Relaxed structures from a DFT study of cyclo[CH(SiH)CHCHCHCH] adsorbed on Si-terminated NiSi2(111)

They can include metastable forms and reference structures, such as a clean host or a free molecule. Learned potentials proposed many of the starting structures, and made any amorphous part.

A slab (C5H6Ni36Si73), relaxed in rev-vdW-DF2 with the first 54 atoms held:
120
Lattice="11.5344 0 0 -5.7672 9.9891 0 0 0 27.5" pbc="T T F"
Si 0 2.22 6
Si 3.845 2.22 6
Si 7.69 2.22 6
Si -1.922 5.55 6
Si 1.922 5.55 6
Si 5.767 5.55 6
Si -3.845 8.879 6
Si 0 8.879 6
Si 3.845 8.879 6
Ni 1.922 1.11 6.785
Ni 5.767 1.11 6.785
Ni 9.612 1.11 6.785
Ni 0 4.44 6.785
Ni 3.845 4.44 6.785
Ni 7.69 4.44 6.785
Ni -1.922 7.769 6.785
Ni 1.922 7.769 6.785
Ni 5.767 7.769 6.785
Si 0 0 7.57
Si 3.845 0 7.57
Si 7.69 0 7.57
Si -1.922 3.33 7.57
Si 1.922 3.33 7.57
Si 5.767 3.33 7.57
Si -3.845 6.659 7.57
Si 0 6.659 7.57
Si 3.845 6.659 7.57
Si 1.922 1.11 9.139
Si 5.767 1.11 9.139
Si 9.612 1.11 9.139
Si 0 4.44 9.139
Si 3.845 4.44 9.139
Si 7.69 4.44 9.139
Si -1.922 7.769 9.139
Si 1.922 7.769 9.139
Si 5.767 7.769 9.139
Ni 0 0 9.924
Ni 3.845 0 9.924
Ni 7.69 0 9.924
Ni -1.922 3.33 9.924
Ni 1.922 3.33 9.924
Ni 5.767 3.33 9.924
Ni -3.845 6.659 9.924
Ni 0 6.659 9.924
Ni 3.845 6.659 9.924
Si 0 2.22 10.709
Si 3.845 2.22 10.709
Si 7.69 2.22 10.709
Si -1.922 5.55 10.709
Si 1.922 5.55 10.709
Si 5.767 5.55 10.709
Si -3.845 8.879 10.709
Si 0 8.879 10.709
Si 3.845 8.879 10.709
Si -1.882 3.329 12.271
Si 1.96 3.313 12.268
Si 5.81 3.324 12.28
Si -3.826 6.643 12.28
Si 0.016 6.624 12.273
Si 3.876 6.642 12.276
Si -5.742 9.971 12.28
Si -1.897 9.958 12.277
Si 1.96 9.967 12.279
Ni 7.757 2.222 13.038
Ni 1.952 5.524 13.044
Ni 0.024 8.825 13.037
Ni 0.043 2.214 13.051
Ni 3.879 2.202 13.057
Ni -1.919 5.538 13.092
Ni 5.798 5.532 13.077
Ni -3.82 8.859 13.073
Ni 3.877 8.854 13.059
Si 5.83 1.079 13.711
Si 1.956 1.091 13.821
Si 0.018 4.434 13.847
Si 9.666 1.09 13.853
Si 3.876 4.421 13.853
Si 7.706 4.415 13.926
Si 1.96 7.736 13.85
Si 5.801 7.745 13.888
Si -1.895 7.752 13.895
Si 0.081 2.21 15.427
Si 3.943 2.182 15.434
Si 7.809 2.195 15.447
Si 1.968 5.534 15.42
Si 0.064 8.803 15.434
Si 3.884 8.835 15.444
Si -1.921 5.526 15.489
Si 5.803 5.514 15.497
Si -3.819 8.841 15.477
Ni 5.937 1.026 15.915
Ni 2.014 1.079 16.112
Ni 0.024 4.438 16.137
Ni 3.879 4.396 16.146
Ni 9.74 1.069 16.153
Ni 1.98 7.714 16.163
Ni 5.805 7.739 16.2
Ni -1.892 7.772 16.217
Ni 7.683 4.378 16.263
Si 4.038 0.084 16.913
Si -1.878 3.283 16.927
Si 1.963 3.354 16.935
Si -3.803 6.623 16.949
Si 0.044 6.636 16.9
Si 3.885 6.6 16.925
Si 2.008 9.96 16.867
Si 5.704 3.114 17.009
Si -5.671 9.939 16.984
Si 1.568 1.491 18.393
C 4.397 0.847 18.683
C 5.28 2.17 18.739
H 6.31 1.917 19.051
H 4.967 0.058 19.205
H 0.405 1.988 19.201
C 3.113 1.168 19.497
C 4.579 3.009 19.745
H 4.967 3.978 20.068
H 2.864 0.358 20.204
C 3.421 2.474 20.172
H 2.741 2.944 20.885

A slab (C5H6Ni36Si73), relaxed in rev-vdW-DF2 with the first 54 atoms held:
120
Lattice="11.5344 0 0 -5.7672 9.9891 0 0 0 27.5" pbc="T T F"
Si 0 2.22 6
Si 3.845 2.22 6
Si 7.69 2.22 6
Si -1.922 5.55 6
Si 1.922 5.55 6
Si 5.767 5.55 6
Si -3.845 8.879 6
Si 0 8.879 6
Si 3.845 8.879 6
Ni 1.922 1.11 6.785
Ni 5.767 1.11 6.785
Ni 9.612 1.11 6.785
Ni 0 4.44 6.785
Ni 3.845 4.44 6.785
Ni 7.69 4.44 6.785
Ni -1.922 7.769 6.785
Ni 1.922 7.769 6.785
Ni 5.767 7.769 6.785
Si 0 0 7.57
Si 3.845 0 7.57
Si 7.69 0 7.57
Si -1.922 3.33 7.57
Si 1.922 3.33 7.57
Si 5.767 3.33 7.57
Si -3.845 6.659 7.57
Si 0 6.659 7.57
Si 3.845 6.659 7.57
Si 1.922 1.11 9.139
Si 5.767 1.11 9.139
Si 9.612 1.11 9.139
Si 0 4.44 9.139
Si 3.845 4.44 9.139
Si 7.69 4.44 9.139
Si -1.922 7.769 9.139
Si 1.922 7.769 9.139
Si 5.767 7.769 9.139
Ni 0 0 9.924
Ni 3.845 0 9.924
Ni 7.69 0 9.924
Ni -1.922 3.33 9.924
Ni 1.922 3.33 9.924
Ni 5.767 3.33 9.924
Ni -3.845 6.659 9.924
Ni 0 6.659 9.924
Ni 3.845 6.659 9.924
Si 0 2.22 10.709
Si 3.845 2.22 10.709
Si 7.69 2.22 10.709
Si -1.922 5.55 10.709
Si 1.922 5.55 10.709
Si 5.767 5.55 10.709
Si -3.845 8.879 10.709
Si 0 8.879 10.709
Si 3.845 8.879 10.709
Si -1.891 3.3 12.275
Si 1.947 3.301 12.276
Si 5.807 3.313 12.282
Si 0.01 6.628 12.27
Si 3.878 6.641 12.277
Si -3.806 6.657 12.28
Si -5.733 9.972 12.279
Si -1.889 9.97 12.272
Si 1.954 9.967 12.275
Ni 1.928 5.528 13.034
Ni 5.826 5.544 13.046
Ni 0.028 8.844 13.045
Ni 3.878 8.859 13.05
Ni 0.039 2.195 13.076
Ni 3.877 2.188 13.061
Ni 7.729 2.198 13.058
Ni -1.907 5.505 13.073
Ni -3.799 8.89 13.094
Si 3.879 4.43 13.735
Si 5.807 1.082 13.818
Si -1.891 7.726 13.839
Si 1.966 7.743 13.834
Si 1.958 1.111 13.926
Si 9.65 1.086 13.865
Si 0.024 4.414 13.87
Si 7.708 4.399 13.903
Si 5.811 7.762 13.86
Si 1.942 5.522 15.424
Si 0.097 8.796 15.402
Si 3.904 8.847 15.428
Si 0.045 2.199 15.477
Si 3.907 2.192 15.455
Si 7.737 2.166 15.468
Si -1.919 5.472 15.461
Si 5.834 5.531 15.456
Si -3.762 8.894 15.483
Ni 3.887 4.445 15.956
Ni 5.827 1.037 16.094
Ni -1.865 7.681 16.131
Ni 9.672 1.067 16.17
Ni 0.024 4.405 16.183
Ni 7.673 4.352 16.241
Ni 1.994 7.729 16.151
Ni 5.857 7.776 16.167
Ni 1.974 1.175 16.291
Si 3.916 6.609 16.832
Si -1.895 3.292 16.926
Si -3.8 6.597 16.918
Si 0.066 6.624 16.898
Si -1.742 9.836 16.883
Si -5.725 9.977 16.924
Si 1.961 9.953 16.904
Si 5.65 3.243 17.002
Si 2.025 3.45 17.013
Si 2.826 0.949 18.44
C 4.952 3.217 18.893
C 2.545 3.677 18.936
C 3.567 2.537 19.183
C 4.663 4.623 19.303
C 3.334 4.89 19.298
H 2.061 0.229 19.506
H 5.772 2.745 19.459
H 1.61 3.561 19.508
H 5.449 5.359 19.493
H 2.884 5.857 19.524
H 3.58 2.337 20.274

A slab (C5H6Ni36Si73), relaxed in rev-vdW-DF2 with the first 54 atoms held:
120
Lattice="11.5344 0 0 -5.7672 9.9891 0 0 0 27.5" pbc="T T F"
Si 0 2.22 6
Si 3.845 2.22 6
Si 7.69 2.22 6
Si -1.922 5.55 6
Si 1.922 5.55 6
Si 5.767 5.55 6
Si -3.845 8.879 6
Si 0 8.879 6
Si 3.845 8.879 6
Ni 1.922 1.11 6.785
Ni 5.767 1.11 6.785
Ni 9.612 1.11 6.785
Ni 0 4.44 6.785
Ni 3.845 4.44 6.785
Ni 7.69 4.44 6.785
Ni -1.922 7.769 6.785
Ni 1.922 7.769 6.785
Ni 5.767 7.769 6.785
Si 0 0 7.57
Si 3.845 0 7.57
Si 7.69 0 7.57
Si -1.922 3.33 7.57
Si 1.922 3.33 7.57
Si 5.767 3.33 7.57
Si -3.845 6.659 7.57
Si 0 6.659 7.57
Si 3.845 6.659 7.57
Si 1.922 1.11 9.139
Si 5.767 1.11 9.139
Si 9.612 1.11 9.139
Si 0 4.44 9.139
Si 3.845 4.44 9.139
Si 7.69 4.44 9.139
Si -1.922 7.769 9.139
Si 1.922 7.769 9.139
Si 5.767 7.769 9.139
Ni 0 0 9.924
Ni 3.845 0 9.924
Ni 7.69 0 9.924
Ni -1.922 3.33 9.924
Ni 1.922 3.33 9.924
Ni 5.767 3.33 9.924
Ni -3.845 6.659 9.924
Ni 0 6.659 9.924
Ni 3.845 6.659 9.924
Si 0 2.22 10.709
Si 3.845 2.22 10.709
Si 7.69 2.22 10.709
Si -1.922 5.55 10.709
Si 1.922 5.55 10.709
Si 5.767 5.55 10.709
Si -3.845 8.879 10.709
Si 0 8.879 10.709
Si 3.845 8.879 10.709
Si -1.9 3.329 12.27
Si 1.941 3.323 12.279
Si 5.792 3.314 12.269
Si -3.796 6.622 12.273
Si 0.046 6.646 12.28
Si 3.879 6.641 12.277
Si -5.741 9.966 12.278
Si -1.884 9.958 12.276
Si 1.961 9.973 12.28
Ni -0.002 2.22 13.035
Ni 5.807 5.523 13.046
Ni -3.802 8.823 13.037
Ni 3.875 2.203 13.057
Ni 7.714 2.216 13.05
Ni -1.853 5.538 13.092
Ni 1.96 5.53 13.079
Ni 0.043 8.862 13.074
Ni 3.879 8.855 13.059
Si 1.927 1.079 13.709
Si 5.804 1.092 13.817
Si 7.745 4.434 13.849
Si 9.628 1.089 13.851
Si 0.058 4.411 13.927
Si 3.887 4.42 13.856
Si 1.962 7.744 13.887
Si 5.802 7.735 13.852
Si -1.875 7.751 13.894
Si -0.005 2.194 15.446
Si 3.861 2.181 15.433
Si 7.721 2.211 15.426
Si 5.834 5.53 15.423
Si -3.797 8.8 15.434
Si 3.918 8.834 15.447
Si -1.813 5.525 15.489
Si 1.998 5.513 15.498
Si 0.088 8.838 15.476
Ni 1.865 1.024 15.914
Ni 5.789 1.079 16.108
Ni 9.597 1.069 16.15
Ni 3.924 4.394 16.149
Ni 7.78 4.436 16.141
Ni 1.999 7.737 16.199
Ni 5.823 7.711 16.164
Ni -1.838 7.769 16.217
Ni 0.12 4.376 16.264
Si 3.764 0.08 16.907
Si -1.856 3.281 16.925
Si 5.838 3.35 16.935
Si -3.777 6.635 16.901
Si 3.912 6.596 16.929
Si -5.745 9.96 16.871
Si 2.1 3.112 17.01
Si 0.07 6.62 16.953
Si 1.936 9.939 16.982
Si 6.23 1.484 18.392
C 3.401 0.838 18.679
C 2.519 2.161 18.738
H 1.488 1.907 19.047
H 2.832 0.048 19.199
H 7.389 1.988 19.204
C 4.685 1.156 19.494
C 3.219 2.996 19.749
H 2.831 3.964 20.075
H 4.935 0.344 20.198
C 4.376 2.458 20.175
H 5.056 2.925 20.89
